Relaxed crystal structures

Ni2ZrAl (Fm-3m), relaxed in r2SCAN:
{"group": "Fm-3m", "cell": {"a": 6.083}, "sites": [["Zr", "4a", 0, 0, 0], ["Ni", "8c", 0.25, 0.25, 0.25], ["Al", "4b", 0.5, 0.5, 0.5]]}

ZrNi2Zn (Fm-3m), relaxed in r2SCAN:
{"group": "Fm-3m", "cell": {"a": 6.049}, "sites": [["Zr", "4a", 0, 0, 0], ["Ni", "8c", 0.25, 0.25, 0.25], ["Zn", "4b", 0.5, 0.5, 0.5]]}

ZrNiZn2 (F-43m), relaxed in r2SCAN:
{"group": "F-43m", "cell": {"a": 6.172}, "sites": [["Zr", "4a", 0, 0, 0], ["Ni", "4c", 0.25, 0.25, 0.25], ["Zn", "4b", 0.5, 0.5, 0.5], ["Zn", "4d", 0.75, 0.75, 0.75]]}

LiZrNi2 (Fm-3m), relaxed in r2SCAN:
{"group": "Fm-3m", "cell": {"a": 6.055}, "sites": [["Zr", "4a", 0, 0, 0], ["Ni", "8c", 0.25, 0.25, 0.25], ["Li", "4b", 0.5, 0.5, 0.5]]}

ZrNiBe (P63/mmc), relaxed in r2SCAN:
{"group": "P6_3/mmc", "cell": {"a": 3.927, "c": 6.256}, "sites": [["Zr", "2a", 0, 0, 0], ["Ni", "2c", "1/3", "2/3", 0.25], ["Be", "2d", "1/3", "2/3", 0.75]]}

Zr2ReNi (Fm-3m), relaxed in r2SCAN:
{"group": "Fm-3m", "cell": {"a": 6.51}, "sites": [["Ni", "4a", 0, 0, 0], ["Zr", "8c", 0.25, 0.25, 0.25], ["Re", "4b", 0.5, 0.5, 0.5]]}

ZrNiPt2 (P4/mmm), relaxed in r2SCAN:
{"group": "P4/mmm", "cell": {"a": 3.951, "c": 3.902}, "sites": [["Zr", "1a", 0, 0, 0], ["Ni", "1c", 0.5, 0.5, 0], ["Pt", "2e", 0, 0.5, 0.5]]}

ZrNiIr2 (P4/mmm), relaxed in r2SCAN:
{"group": "P4/mmm", "cell": {"a": 3.929, "c": 3.812}, "sites": [["Zr", "1a", 0, 0, 0], ["Ni", "1c", 0.5, 0.5, 0], ["Ir", "2e", 0, 0.5, 0.5]]}

ZrNi2Ir (P4/mmm), relaxed in r2SCAN:
{"group": "P4/mmm", "cell": {"a": 3.808, "c": 3.814}, "sites": [["Zr", "1a", 0, 0, 0], ["Ir", "1c", 0.5, 0.5, 0], ["Ni", "2e", 0, 0.5, 0.5]]}

ZrNiPt2 (I4/mmm), relaxed in r2SCAN:
{"group": "I4/mmm", "cell": {"a": 3.929, "c": 7.951}, "sites": [["Zr", "2a", 0, 0, 0], ["Ni", "2b", 0, 0, 0.5], ["Pt", "4d", 0, 0.5, 0.25]]}

ZrNiPd2 (I4/mmm), relaxed in r2SCAN:
{"group": "I4/mmm", "cell": {"a": 3.912, "c": 7.919}, "sites": [["Zr", "2a", 0, 0, 0], ["Ni", "2b", 0, 0, 0.5], ["Pd", "4d", 0, 0.5, 0.25]]}

ZrNi2Pt (I4/mmm), relaxed in r2SCAN:
{"group": "I4/mmm", "cell": {"a": 3.881, "c": 7.485}, "sites": [["Zr", "2a", 0, 0, 0], ["Pt", "2b", 0, 0, 0.5], ["Ni", "4d", 0, 0.5, 0.25]]}

ZrNiPt2 (Cmcm), relaxed in r2SCAN:
{"group": "Cmcm", "cell": {"a": 5.572, "b": 9.638, "c": 9.077}, "sites": [["Zr", "4a", 0, 0, 0], ["Zr", "4c", 0, 0.334, 0.25], ["Ni", "4b", 0, 0.5, 0], ["Ni", "4c", 0, 0.8229, 0.25], ["Pt", "8d", 0.25, 0.25, 0], ["Pt", "8g", 0.2596, 0.0805, 0.25]]}

ZrNiPt2 (Cmcm), relaxed in r2SCAN:
{"group": "Cmcm", "cell": {"a": 5.559, "b": 9.664, "c": 4.54}, "sites": [["Zr", "4c", 0, 0.3313, 0.25], ["Ni", "4c", 0, 0.8416, 0.25], ["Pt", "8g", 0.2421, 0.0851, 0.25]]}
